Relaxed structures: Pm-3m LaAlO3(110) on P42/mnm SnO2(100)

3 cells of LaAlO3(110) on 4 of SnO2(100), with [1-11] along [001]; the film is strained by +2.8% and −2.0% in the plane and −0.1% along its normal. The learned potential PET-MAD placed the film on the substrate, for up to three pairs of terminations. DFT then relaxed up to 6 Å on each side of the interface, with the rest of the substrate held and the rest of the film rigid, and the same atoms of each slab alone.

The interface (21 Al, 21 La, 127 O and 32 Sn atoms), relaxed in r2SCAN+rVV10:
201
Lattice="6.4097 0 0 0 9.5039 0 0 0 51.2" pbc="T T F"
O 3.204 1.725 6.816
O 6.409 1.725 6.816
O 3.204 6.477 6.816
O 6.409 6.477 6.816
Sn 1.601 2.321 7.851
Sn 4.806 2.321 7.851
Sn 1.601 7.073 7.851
Sn 4.806 7.073 7.851
O 0 3.425 8.71
O 3.205 3.425 8.71
O 0 8.177 8.71
O 3.205 8.177 8.71
O 1.601 0.973 9.368
O 4.806 0.973 9.368
O 1.601 5.725 9.368
O 4.806 5.725 9.368
Sn 3.203 0.005 10.252
Sn 6.408 0.005 10.252
Sn 3.203 4.757 10.252
Sn 6.408 4.757 10.252
O 1.601 3.822 11.16
O 4.806 3.822 11.16
O 1.601 8.574 11.16
O 4.806 8.574 11.16
O 0 1.451 11.712
O 3.205 1.451 11.712
O 0 6.203 11.712
O 3.205 6.203 11.712
Sn 1.602 2.376 12.624
Sn 4.807 2.376 12.624
Sn 1.602 7.128 12.624
Sn 4.807 7.128 12.624
O 0 3.3 13.548
O 3.205 3.3 13.548
O 0 8.052 13.548
O 3.205 8.052 13.548
O 1.602 0.923 14.077
O 4.807 0.923 14.077
O 1.602 5.676 14.077
O 4.807 5.676 14.077
Sn 0 0 15
Sn 3.205 0 15
Sn 0 4.752 15
Sn 3.205 4.752 15
O 1.602 3.828 15.924
O 4.807 3.828 15.924
O 1.602 8.58 15.924
O 4.807 8.58 15.924
O 0 1.452 16.453
O 3.205 1.452 16.453
O 0 6.204 16.453
O 3.205 6.204 16.453
Sn 1.602 2.376 17.376
Sn 4.807 2.376 17.376
Sn 1.602 7.128 17.376
Sn 4.807 7.128 17.376
O 0 3.3 18.3
O 3.205 3.3 18.3
O 0 8.052 18.3
O 3.205 8.052 18.3
O 1.602 0.923 18.829
O 4.807 0.923 18.829
O 1.602 5.676 18.829
O 4.807 5.676 18.829
Sn 0 0 19.752
Sn 3.205 0 19.752
Sn 0 4.752 19.752
Sn 3.205 4.752 19.752
O 4.802 8.585 20.645
O 1.598 3.82 20.676
O 4.817 3.818 20.682
O 1.601 8.591 20.672
O 3.21 1.445 21.192
O 6.405 1.437 21.219
O 0.009 6.214 21.206
O 3.193 6.198 21.212
Sn 4.819 2.317 22.126
Sn 1.602 2.379 22.116
Sn 4.785 7.136 22.091
Sn 1.604 7.189 22.161
O 3.253 3.279 22.965
O 6.33 8.1 22.973
O 6.396 3.27 23.121
O 3.234 8.087 23.069
O 1.573 0.912 23.489
O 1.668 5.72 23.544
O 4.897 5.731 23.622
O 4.721 0.93 23.725
Sn 3.32 4.705 24.326
Sn 6.403 0.031 24.4
Sn 0.113 4.762 24.565
Sn 3.034 0.001 24.68
O 1.422 8.33 25.205
O 1.826 3.939 25.337
O 4.758 4.065 25.676
O 2.72 1.56 25.984
O 4.33 8.615 25.966
O 0.016 0.871 26.193
O 0.255 5.803 26.275
Al 1.355 1.457 27.311
La 4.557 1.684 27.382
Al 5.479 4.84 27.38
O 4.261 6.276 27.367
La 0.176 7.942 27.384
O 0.2 3.239 27.488
Al 3.447 7.925 27.497
La 2.19 4.702 27.575
O 2.201 9.266 27.668
O 2.342 2.35 28.638
O 4.381 3.929 28.624
O 2.248 6.979 28.644
O 4.51 8.654 28.74
O 0.186 0.838 28.783
O 0.045 5.569 28.821
La 0.148 3.107 30.034
Al 3.362 3.125 30.046
La 2.285 0 30.079
O 4.431 1.568 30.065
O 2.251 4.691 30.094
Al 1.196 6.33 30.089
La 4.431 6.312 30.093
O 0.203 7.937 30.102
Al 5.522 9.495 30.075
O 0.14 0.783 31.426
O 2.29 2.333 31.372
O 4.438 3.956 31.355
O 0.162 5.564 31.443
O 2.322 7.099 31.372
O 4.438 8.689 31.399
Al 1.221 1.562 32.733
La 4.428 1.562 32.734
O 0.154 3.147 32.733
La 2.291 4.73 32.734
Al 5.494 4.73 32.733
O 4.427 6.315 32.733
La 0.154 7.898 32.734
Al 3.358 7.898 32.733
O 2.291 9.483 32.733
O 0.154 0.77 34.067
O 2.289 2.353 34.066
O 4.427 3.938 34.067
O 0.153 5.521 34.066
O 2.291 7.106 34.067
O 4.426 8.689 34.066
O 4.427 1.563 35.399
La 0.154 3.146 35.4
Al 3.358 3.146 35.399
O 2.291 4.731 35.399
Al 1.221 6.314 35.399
La 4.428 6.314 35.4
O 0.154 7.899 35.399
La 2.291 9.482 35.4
Al 5.494 9.482 35.399
O 0.153 0.769 36.732
O 2.291 2.354 36.733
O 4.426 3.937 36.732
O 0.154 5.522 36.733
O 2.289 7.105 36.732
O 4.427 8.69 36.733
Al 1.221 1.562 38.065
La 4.428 1.562 38.066
O 0.154 3.147 38.065
La 2.291 4.73 38.066
Al 5.494 4.73 38.065
O 4.427 6.315 38.065
La 0.154 7.898 38.066
Al 3.358 7.898 38.065
O 2.291 9.483 38.065
O 2.347 2.402 39.318
O 0.211 5.57 39.318
O 4.484 8.738 39.318
O 0.199 0.81 39.456
O 4.472 3.978 39.456
O 2.335 7.146 39.456
O 4.446 1.575 40.733
La 0.133 3.127 40.709
Al 3.362 3.147 40.734
O 2.309 4.743 40.733
Al 1.226 6.315 40.734
La 4.406 6.295 40.709
O 0.172 7.911 40.733
La 2.269 9.463 40.709
Al 5.499 9.483 40.734
O 2.191 2.288 41.873
O 0.055 5.456 41.873
O 4.328 8.624 41.873
O 0.1 0.717 42.221
O 4.373 3.885 42.221
O 2.236 7.053 42.221
Al 1.339 1.647 43.321
Al 5.612 4.814 43.321
Al 3.476 7.982 43.321
La 4.386 1.472 43.457
O 0.052 3.067 43.476
La 2.249 4.64 43.457
O 4.325 6.235 43.476
La 0.113 7.808 43.457
O 2.188 9.403 43.476
O 2.552 2.5 44.408
O 0.415 5.668 44.408
O 4.689 8.836 44.408

The strained slab of Pm-3m LaAlO3(110) alone (21 Al, 21 La and 63 O atoms), relaxed in r2SCAN+rVV10:
105
Lattice="6.4097 0 0 0 9.5039 0 0 0 32" pbc="T T F"
O 2.53 2.492 6.988
O 0.394 5.66 6.988
O 4.667 8.828 6.988
La 4.381 1.486 7.913
O 0.04 3.062 7.924
La 2.244 4.654 7.913
O 4.313 6.23 7.924
La 0.108 7.822 7.913
O 2.176 9.398 7.924
Al 1.328 1.647 8.072
Al 5.601 4.815 8.072
Al 3.465 7.983 8.072
O 0.079 0.708 9.151
O 4.352 3.876 9.151
O 2.215 7.044 9.151
O 2.174 2.273 9.524
O 0.038 5.441 9.524
O 4.311 8.609 9.524
O 4.435 1.571 10.649
O 2.298 4.739 10.649
O 0.162 7.907 10.649
La 0.121 3.131 10.681
Al 3.349 3.143 10.655
Al 1.212 6.311 10.655
La 4.394 6.299 10.681
La 2.258 9.467 10.681
Al 5.485 9.479 10.655
O 0.192 0.812 11.927
O 4.465 3.98 11.927
O 2.328 7.148 11.927
O 2.341 2.403 12.078
O 0.204 5.571 12.078
O 4.477 8.739 12.078
Al 1.21 1.561 13.334
La 4.417 1.561 13.335
O 0.143 3.146 13.334
La 2.28 4.729 13.335
Al 5.483 4.729 13.334
O 4.416 6.314 13.334
La 0.143 7.897 13.335
Al 3.346 7.897 13.334
O 2.28 9.482 13.334
O 0.143 0.769 14.668
O 2.278 2.352 14.667
O 4.416 3.937 14.668
O 0.142 5.52 14.667
O 2.279 7.105 14.668
O 4.415 8.688 14.667
O 4.416 1.562 16
La 0.143 3.145 16
Al 3.346 3.145 16
O 2.28 4.73 16
Al 1.21 6.313 16
La 4.417 6.313 16
O 0.143 7.898 16
La 2.28 9.481 16
Al 5.483 9.481 16
O 0.142 0.768 17.333
O 2.279 2.353 17.334
O 4.415 3.936 17.333
O 0.143 5.521 17.334
O 2.278 7.104 17.333
O 4.416 8.689 17.334
Al 1.21 1.561 18.666
La 4.417 1.561 18.666
O 0.143 3.146 18.666
La 2.28 4.729 18.666
Al 5.483 4.729 18.666
O 4.416 6.314 18.666
La 0.143 7.897 18.666
Al 3.346 7.897 18.666
O 2.28 9.482 18.666
O 2.336 2.401 19.919
O 0.2 5.569 19.919
O 4.473 8.737 19.919
O 0.188 0.809 20.057
O 4.461 3.977 20.057
O 2.324 7.145 20.057
O 4.434 1.574 21.334
La 0.122 3.126 21.309
Al 3.351 3.146 21.335
O 2.298 4.742 21.334
Al 1.215 6.314 21.335
La 4.395 6.294 21.309
O 0.161 7.91 21.334
La 2.258 9.461 21.309
Al 5.488 9.482 21.335
O 2.18 2.287 22.474
O 0.043 5.455 22.474
O 4.317 8.623 22.474
O 0.088 0.716 22.822
O 4.362 3.884 22.822
O 2.225 7.052 22.822
Al 1.328 1.645 23.922
Al 5.601 4.813 23.922
Al 3.465 7.981 23.922
La 4.375 1.47 24.058
O 0.041 3.066 24.077
La 2.238 4.638 24.058
O 4.314 6.234 24.077
La 0.102 7.806 24.058
O 2.177 9.402 24.077
O 2.541 2.498 25.009
O 0.404 5.666 25.009
O 4.677 8.834 25.009
